Relaxed crystal structures

Li2Mg2GeTe (R-3m), relaxed in r2SCAN+rVV10:
{"group": "R-3m", "cell": {"a": 4.494, "c": 22.64}, "sites": [["Ge", "3a", 0, 0, 0], ["Te", "3b", 0, 0, 0.5], ["Mg", "6c", 0, 0, 0.3706], ["Li", "6c", 0, 0, 0.1198]]}

Sr2MgGeTe (P63/mmc), relaxed in r2SCAN+rVV10:
{"group": "P6_3/mmc", "cell": {"a": 4.639, "c": 16.614}, "sites": [["Te", "2a", 0, 0, 0], ["Sr", "4f", "1/3", "2/3", 0.1166], ["Mg", "2b", 0, 0, 0.25], ["Ge", "2d", "1/3", "2/3", 0.75]]}

Ba2Sr2GeTe2 (Fdd2), relaxed in r2SCANh:
{"group": "Fdd2", "cell": {"a": 13.976, "b": 14.446, "c": 10.376}, "sites": [["Ge", "8a", 0, 0, 0], ["Te", "16b", 0.3234, 0.9338, 0.1405], ["Sr", "16b", 0.1864, 0.1251, 0.9654], ["Ba", "16b", 0.1215, 0.8115, 0.0565]]}

Ba2Sr2GeTe2 (I-4), relaxed in r2SCAN+rVV10:
{"group": "I-4", "cell": {"a": 9.989, "c": 10.272}, "sites": [["Ge", "2a", 0, 0, 0], ["Ge", "2c", 0, 0.5, 0.25], ["Te", "8g", 0.3868, 0.2392, 0.1271], ["Sr", "8g", 0.0663, 0.3092, 0.9564], ["Ba", "8g", 0.435, 0.3153, 0.7956]]}

Sr4GeTe2 (Pnma), relaxed in r2SCAN+rVV10:
{"group": "Pnma", "cell": {"a": 13.384, "b": 4.634, "c": 16.483}, "sites": [["Ge", "4c", 0.7338, 0.25, 0.6492], ["Te", "4c", 0.4348, 0.25, 0.0962], ["Te", "4c", 0.3865, 0.25, 0.6056], ["Sr", "4c", 0.2464, 0.25, 0.2171], ["Sr", "4c", 0.172, 0.25, 0.4736], ["Sr", "4c", 0.4715, 0.25, 0.7947], ["Sr", "4c", 0.4268, 0.25, 0.406]]}
